Relaxed structures from a DFT study of hexamethyldisiloxane adsorbed on α-cristobalite SiO2(101) with 4.9 single silanols per nm²

They can include metastable forms and reference structures, such as a clean host or a free molecule. Learned potentials proposed many of the starting structures, and made any amorphous part.

A slab (C6H34O65Si34), relaxed in r2SCAN+rVV10 with the first 40 atoms held:
139
Lattice="12.8567 0 0 -2.0524 12.6918 0 0 0 32" pbc="T T F"
H 7.08 2.814 5
H 3.353 5.987 5
H -0.375 9.16 5
H 8.755 12.333 5
H 1.73 0.184 5.474
H 10.859 3.357 5.474
H 7.132 6.53 5.474
H 3.405 9.703 5.474
O 5.86 1.102 6.332
O 2.133 4.275 6.332
O 11.262 7.448 6.332
O 7.535 10.621 6.332
Si 6.589 2.542 6.355
Si 2.862 5.715 6.355
Si -0.866 8.888 6.355
Si 8.264 12.061 6.355
Si 2.254 0.294 6.843
O 9.267 0.518 6.773
Si 11.383 3.467 6.843
O 5.539 3.691 6.773
Si 7.656 6.64 6.843
O 1.812 6.864 6.773
Si 3.929 9.813 6.843
O 10.941 10.037 6.773
O 0 2.816 6.898
O 9.129 5.989 6.898
O 5.402 9.162 6.898
O 1.675 12.335 6.898
Si 5.232 0.017 7.345
O 2.383 1.84 7.29
Si 1.505 3.19 7.345
O 11.512 5.013 7.29
Si 10.634 6.363 7.345
O 7.785 8.186 7.29
Si 6.907 9.536 7.345
O 4.058 11.358 7.29
O 7.806 2.577 7.414
O 4.078 5.75 7.414
O 0.351 8.923 7.414
O 9.48 12.096 7.414
Si 9.107 1.719 7.854
O 10.408 2.676 7.864
Si 5.379 4.894 7.85
O 6.681 5.849 7.863
Si 1.649 8.063 7.852
O 2.952 9.02 7.864
Si 10.778 11.237 7.854
O -0.775 12.191 7.865
O 5.211 0.641 8.839
O 1.529 3.841 8.815
O 10.661 7.007 8.823
O 6.939 10.185 8.818
O 1.456 7.471 9.343
O 10.569 10.661 9.348
O 8.925 1.152 9.356
O 5.201 4.332 9.355
O 0.119 2.142 10.236
O 9.236 5.318 10.235
O 5.464 8.517 10.202
Si 4.585 0.419 10.313
Si 0.873 3.577 10.258
Si 10 6.748 10.265
Si 6.257 9.931 10.251
O 1.752 11.693 10.339
O -0.173 4.763 10.594
O 8.965 7.939 10.607
O 5.236 11.132 10.586
O 3.58 1.63 10.685
Si 9.412 1.343 10.89
Si 5.687 4.559 10.883
Si 1.935 7.676 10.877
Si 11.059 10.844 10.882
O 10.893 0.753 11.122
O 7.153 3.943 11.14
O 3.414 7.073 11.113
O -0.333 10.208 11.088
O 2.052 9.239 11.249
O 9.511 2.905 11.293
O 5.81 6.125 11.264
Si 4.95 7.489 11.35
O -1.662 12.405 11.274
O 5.788 0.447 11.397
Si 12.443 1.108 11.373
O 2.041 3.632 11.368
Si 8.704 4.296 11.382
O 11.162 6.771 11.392
O 7.411 9.933 11.383
Si 1.198 10.603 11.41
Si -0.383 5.89 11.741
Si 8.73 9.069 11.746
Si 5.038 12.247 11.748
O 8.381 0.527 11.829
Si 3.364 2.795 11.794
O 4.638 3.797 11.844
O 0.897 6.875 11.828
O 10.002 10.063 11.832
O -0.184 1.803 12.832
O 8.935 5.001 12.838
O 5.159 8.205 12.804
O 1.307 11.174 12.92
H 0.703 1.706 13.205
O 3.077 2.151 13.245
H 9.846 4.975 13.164
O -0.735 5.157 13.156
H 6.062 8.159 13.15
O 8.368 8.349 13.163
H 4.961 10.574 13.225
O 4.734 11.509 13.166
H -0.394 4.263 13.276
H 8.711 7.46 13.31
H 2.184 11.364 13.269
H 6.538 2.169 13.357
H 3.174 5.386 13.358
H 3.506 2.571 14.022
H 6.219 5.568 14.028
C 6.972 2.255 14.356
H 7.505 3.208 14.399
C 2.95 5.513 14.418
H 7.704 1.453 14.472
H 2.017 4.984 14.632
H 2.764 6.578 14.581
H 4.234 0.369 14.693
C 5.946 5.747 15.07
H 5.863 6.827 15.218
O 4.472 3.278 15.303
Si 4.331 4.924 15.516
C 4.797 0.49 15.621
Si 5.648 2.143 15.655
H 6.77 5.392 15.694
H 3.473 12.371 15.686
H 4.093 0.385 16.449
C 6.354 2.48 17.349
C 3.915 5.266 17.3
H 6.848 3.452 17.406
H 3.747 6.335 17.457
H 7.101 1.721 17.596
H 3.004 4.742 17.598
H 4.716 4.955 17.973
H 5.581 2.447 18.121

A slab (C6H34O65Si34), relaxed in r2SCAN+rVV10 with the first 40 atoms held:
139
Lattice="12.8567 0 0 -2.0524 12.6918 0 0 0 32" pbc="T T F"
H 7.08 2.814 5
H 3.353 5.987 5
H -0.375 9.16 5
H 8.755 12.333 5
H 1.73 0.184 5.474
H 10.859 3.357 5.474
H 7.132 6.53 5.474
H 3.405 9.703 5.474
O 5.86 1.102 6.332
O 2.133 4.275 6.332
O 11.262 7.448 6.332
O 7.535 10.621 6.332
Si 6.589 2.542 6.355
Si 2.862 5.715 6.355
Si -0.866 8.888 6.355
Si 8.264 12.061 6.355
Si 2.254 0.294 6.843
O 9.267 0.518 6.773
Si 11.383 3.467 6.843
O 5.539 3.691 6.773
Si 7.656 6.64 6.843
O 1.812 6.864 6.773
Si 3.929 9.813 6.843
O 10.941 10.037 6.773
O 0 2.816 6.898
O 9.129 5.989 6.898
O 5.402 9.162 6.898
O 1.675 12.335 6.898
Si 5.232 0.017 7.345
O 2.383 1.84 7.29
Si 1.505 3.19 7.345
O 11.512 5.013 7.29
Si 10.634 6.363 7.345
O 7.785 8.186 7.29
Si 6.907 9.536 7.345
O 4.058 11.358 7.29
O 7.806 2.577 7.414
O 4.078 5.75 7.414
O 0.351 8.923 7.414
O 9.48 12.096 7.414
Si 5.381 4.895 7.848
Si 9.105 1.718 7.852
O 10.407 2.674 7.864
O 6.681 5.851 7.863
Si 1.651 8.065 7.851
O 2.952 9.021 7.863
Si 10.776 11.236 7.851
O -0.775 12.19 7.865
O 5.232 0.64 8.835
O 1.522 3.812 8.836
O 10.663 7.01 8.82
O 6.936 10.191 8.817
O 8.902 1.143 9.347
O 1.469 7.482 9.347
O 10.554 10.646 9.337
O 5.217 4.328 9.352
O 9.227 5.323 10.224
O 5.455 8.544 10.211
Si 4.588 0.429 10.3
O 0.089 2.151 10.281
Si 0.876 3.567 10.292
Si 9.993 6.75 10.257
Si 6.259 9.951 10.254
O 1.735 11.716 10.326
O 3.598 1.66 10.636
O -0.143 4.776 10.633
O 8.956 7.939 10.596
O 5.251 11.159 10.598
Si 9.4 1.34 10.876
Si 5.695 4.574 10.878
Si 1.945 7.71 10.879
Si 11.056 10.825 10.866
O 10.869 0.714 11.084
O 3.419 7.098 11.13
O -0.335 10.186 11.05
O 7.156 3.952 11.163
O 5.821 6.144 11.237
O 2.062 9.273 11.245
O 9.526 2.905 11.255
O -1.667 12.388 11.25
O 5.769 0.444 11.406
Si 12.412 1.073 11.374
O 2.035 3.594 11.42
Si 8.716 4.293 11.373
O 11.152 6.773 11.386
Si 4.96 7.505 11.356
O 7.418 9.942 11.382
Si 1.181 10.623 11.393
Si -0.377 5.926 11.75
Si 8.729 9.066 11.74
O 8.357 0.573 11.842
Si 3.394 2.781 11.789
O 4.627 3.835 11.835
O 0.892 6.923 11.824
O 10.01 10.047 11.83
Si 5.033 12.267 11.765
O 8.982 4.977 12.832
O 5.192 8.197 12.817
O -0.255 1.702 12.865
O 1.23 11.204 12.901
H 9.903 4.957 13.132
H 6.104 8.171 13.143
O 3.225 2.054 13.218
O -0.737 5.256 13.193
O 8.362 8.339 13.153
H 4.935 10.594 13.246
O 4.747 11.537 13.186
H 2.042 11.612 13.217
H 0.558 1.457 13.319
H 6.306 2.497 13.336
H 8.715 7.455 13.301
H 2.805 5.602 13.397
H -0.245 4.476 13.47
H 3.59 2.516 14.001
H 6.141 5.566 13.951
C 6.521 2.32 14.391
C 2.848 6.003 14.413
H 7.609 2.29 14.504
H 1.2 3.256 14.523
H 1.962 6.629 14.548
H 3.725 6.651 14.469
H 6.138 1.33 14.652
C 6.406 5.337 14.986
H 7.495 5.387 15.062
O 4.141 3.592 15.294
C 1.326 3.627 15.544
Si 5.801 3.643 15.476
H 5.986 6.12 15.623
Si 2.893 4.631 15.663
H 0.455 4.234 15.802
H 1.339 2.759 16.206
C 6.212 3.302 17.262
H 7.295 3.251 17.401
C 3.116 5.295 17.389
H 4.025 5.895 17.48
H 5.794 2.345 17.584
H 2.274 5.938 17.657
H 5.829 4.077 17.928
H 3.169 4.491 18.126

A slab (C6H34O65Si34), relaxed in r2SCAN+rVV10 with the first 40 atoms held:
139
Lattice="12.8567 0 0 -2.0524 12.6918 0 0 0 32" pbc="T T F"
H 7.08 2.814 5
H 3.353 5.987 5
H -0.375 9.16 5
H 8.755 12.333 5
H 1.73 0.184 5.474
H 10.859 3.357 5.474
H 7.132 6.53 5.474
H 3.405 9.703 5.474
O 5.86 1.102 6.332
O 2.133 4.275 6.332
O 11.262 7.448 6.332
O 7.535 10.621 6.332
Si 6.589 2.542 6.355
Si 2.862 5.715 6.355
Si -0.866 8.888 6.355
Si 8.264 12.061 6.355
Si 2.254 0.294 6.843
O 9.267 0.518 6.773
Si 11.383 3.467 6.843
O 5.539 3.691 6.773
Si 7.656 6.64 6.843
O 1.812 6.864 6.773
Si 3.929 9.813 6.843
O 10.941 10.037 6.773
O 0 2.816 6.898
O 9.129 5.989 6.898
O 5.402 9.162 6.898
O 1.675 12.335 6.898
Si 5.232 0.017 7.345
O 2.383 1.84 7.29
Si 1.505 3.19 7.345
O 11.512 5.013 7.29
Si 10.634 6.363 7.345
O 7.785 8.186 7.29
Si 6.907 9.536 7.345
O 4.058 11.358 7.29
O 7.806 2.577 7.414
O 4.078 5.75 7.414
O 0.351 8.923 7.414
O 9.48 12.096 7.414
Si 10.781 11.24 7.85
Si 9.104 1.717 7.852
O 10.407 2.674 7.864
Si 5.376 4.891 7.853
O 6.68 5.845 7.865
Si 1.652 8.065 7.853
O 2.953 9.022 7.864
O -0.773 12.195 7.863
O 5.26 0.66 8.823
O 1.538 3.838 8.819
O 10.614 6.987 8.839
O 6.932 10.186 8.816
O 8.912 1.124 9.343
O 5.167 4.315 9.348
O 1.47 7.498 9.355
O 10.603 10.678 9.355
O 0.059 2.172 10.202
O 5.52 8.488 10.236
O 1.78 11.665 10.233
Si 4.598 0.401 10.265
Si 0.854 3.585 10.25
O 9.204 5.349 10.338
Si 9.987 6.765 10.313
Si 6.276 9.922 10.259
O 3.564 1.593 10.606
O -0.165 4.787 10.585
O 5.231 11.109 10.595
O 8.984 7.977 10.685
Si 9.389 1.331 10.877
Si 5.656 4.498 10.882
Si 1.957 7.69 10.889
Si 11.089 10.906 10.882
O 10.868 0.726 11.115
O 7.121 3.861 11.088
O 3.438 7.098 11.121
O -0.302 10.289 11.139
O 9.507 2.894 11.246
Si 12.404 1.143 11.35
O 5.793 6.059 11.273
O 2.058 9.252 11.291
O -1.644 12.472 11.261
O 5.758 0.423 11.393
O 2.008 3.585 11.384
Si 8.652 4.257 11.409
O 11.189 6.79 11.398
Si 4.988 7.453 11.372
O 7.442 9.975 11.37
Si 1.249 10.643 11.38
Si 3.328 2.722 11.746
Si -0.363 5.901 11.748
Si 5.02 12.236 11.741
O 8.349 0.532 11.827
O 4.599 3.718 11.831
O 0.925 6.876 11.828
Si 8.767 9.141 11.795
O 10.039 10.146 11.844
O -0.243 1.859 12.805
O 5.216 8.146 12.832
O 1.478 11.348 12.836
O 8.759 4.827 12.919
H 0.659 1.809 13.153
O 2.968 2.002 13.163
H -0.436 4.228 13.225
O -0.664 5.164 13.166
H 6.102 8.048 13.208
O 8.485 8.497 13.247
H 2.388 11.319 13.165
O 4.67 11.505 13.157
H 3.313 1.114 13.31
H 9.636 5.016 13.271
H -0.914 8.522 13.347
H 5.015 10.612 13.279
H 8.573 11.73 13.365
H 8.92 8.914 14.022
H -1.241 11.922 14.028
C -0.475 8.611 14.343
H 0.052 9.568 14.382
C 8.35 11.851 14.427
H 0.265 7.814 14.453
H 10.213 0.223 14.594
H 7.419 11.318 14.639
H 9.659 6.712 14.691
C -1.511 12.095 15.073
H 0.455 0.482 15.226
O 9.882 9.618 15.299
Si 9.735 11.264 15.518
C 10.226 6.833 15.616
Si 11.066 8.491 15.648
H 10.959 6.026 15.674
H -0.683 11.741 15.692
H 9.526 6.722 16.448
C -1.082 8.833 17.339
C 9.321 11.592 17.306
H -0.591 9.807 17.394
H 9.137 12.657 17.468
H -0.331 8.078 17.587
H 8.421 11.051 17.605
H 10.131 11.291 17.973
H 11.004 8.799 18.112

A slab (C6H34O65Si34), relaxed in r2SCAN+rVV10 with the first 40 atoms held:
139
Lattice="12.8567 0 0 -2.0524 12.6918 0 0 0 32" pbc="T T F"
H 7.08 2.814 5
H 3.353 5.987 5
H -0.375 9.16 5
H 8.755 12.333 5
H 1.73 0.184 5.474
H 10.859 3.357 5.474
H 7.132 6.53 5.474
H 3.405 9.703 5.474
O 5.86 1.102 6.332
O 2.133 4.275 6.332
O 11.262 7.448 6.332
O 7.535 10.621 6.332
Si 6.589 2.542 6.355
Si 2.862 5.715 6.355
Si -0.866 8.888 6.355
Si 8.264 12.061 6.355
Si 2.254 0.294 6.843
O 9.267 0.518 6.773
Si 11.383 3.467 6.843
O 5.539 3.691 6.773
Si 7.656 6.64 6.843
O 1.812 6.864 6.773
Si 3.929 9.813 6.843
O 10.941 10.037 6.773
O 0 2.816 6.898
O 9.129 5.989 6.898
O 5.402 9.162 6.898
O 1.675 12.335 6.898
Si 5.232 0.017 7.345
O 2.383 1.84 7.29
Si 1.505 3.19 7.345
O 11.512 5.013 7.29
Si 10.634 6.363 7.345
O 7.785 8.186 7.29
Si 6.907 9.536 7.345
O 4.058 11.358 7.29
O 7.806 2.577 7.414
O 4.078 5.75 7.414
O 0.351 8.923 7.414
O 9.48 12.096 7.414
Si 1.654 8.068 7.848
Si 9.102 1.716 7.851
O 10.407 2.671 7.866
Si 5.377 4.891 7.852
O 6.68 5.847 7.864
O 2.954 9.024 7.862
Si 10.78 11.238 7.851
O -0.775 12.194 7.863
O 5.262 0.673 8.816
O 1.504 3.814 8.835
O 10.651 6.986 8.835
O 6.936 10.183 8.82
O 8.881 1.126 9.338
O 5.176 4.316 9.347
O 10.599 10.655 9.346
O 1.49 7.501 9.352
O 5.499 8.498 10.225
O 1.727 11.719 10.211
Si 4.583 0.434 10.254
O 0.059 2.199 10.326
Si 0.86 3.605 10.3
O 9.217 5.326 10.281
Si 10.005 6.742 10.292
Si 6.266 9.925 10.258
O 3.576 1.643 10.597
O -0.131 4.835 10.636
O 8.986 7.952 10.633
O 5.23 11.115 10.595
Si 9.382 1.308 10.867
Si 5.673 4.514 10.876
Si 1.968 7.748 10.878
Si 11.075 10.883 10.878
O 10.848 0.67 11.055
O 7.142 3.889 11.086
O -0.308 10.271 11.13
O 9.515 2.871 11.249
O 3.429 7.126 11.164
O 2.094 9.318 11.235
O -1.664 12.447 11.242
O 5.799 6.079 11.254
O 5.743 0.424 11.382
Si 12.365 1.105 11.394
O 2.042 3.621 11.404
Si 8.685 4.248 11.374
O 11.164 6.769 11.419
Si 4.989 7.467 11.374
O 7.424 9.948 11.386
Si 1.233 10.679 11.355
Si 8.753 9.101 11.75
Si 5.001 12.241 11.74
O 8.335 0.53 11.83
Si 3.358 2.75 11.764
O 4.63 3.747 11.842
Si -0.334 5.957 11.789
O 0.899 7.01 11.835
O 10.022 10.098 11.824
O 5.256 8.15 12.833
O 1.466 11.37 12.817
O 12.42 1.684 12.902
O 8.876 4.875 12.866
H 6.177 8.13 13.132
H 2.378 11.344 13.143
H 3.264 1.079 13.248
O 3.066 2.02 13.184
H 0.382 2.077 13.22
O -0.505 5.231 13.218
O 8.393 8.431 13.193
O 4.634 11.514 13.153
H 9.693 4.634 13.316
H 2.581 5.673 13.334
H 4.989 10.631 13.302
H -0.924 8.771 13.398
H 8.889 7.654 13.472
H 2.414 8.744 13.949
H -0.135 5.691 14.001
C 2.801 5.498 14.388
C -0.88 9.173 14.414
H 3.888 5.472 14.497
H 10.332 6.425 14.531
H -0.005 9.823 14.468
H 11.09 9.797 14.55
H 2.421 4.508 14.652
C 2.68 8.516 14.984
H 3.769 8.567 15.059
O 0.419 6.765 15.295
Si 2.079 6.82 15.474
C 10.461 6.798 15.551
H 2.259 9.297 15.621
Si -0.83 7.803 15.665
H 9.59 7.404 15.812
H 10.477 5.93 16.214
C 2.495 6.479 17.259
H 3.578 6.43 17.395
C -0.602 8.469 17.391
H 0.306 9.069 17.478
H 2.079 5.522 17.582
H -1.444 9.112 17.659
H 2.113 7.254 17.927
H -0.548 7.666 18.128
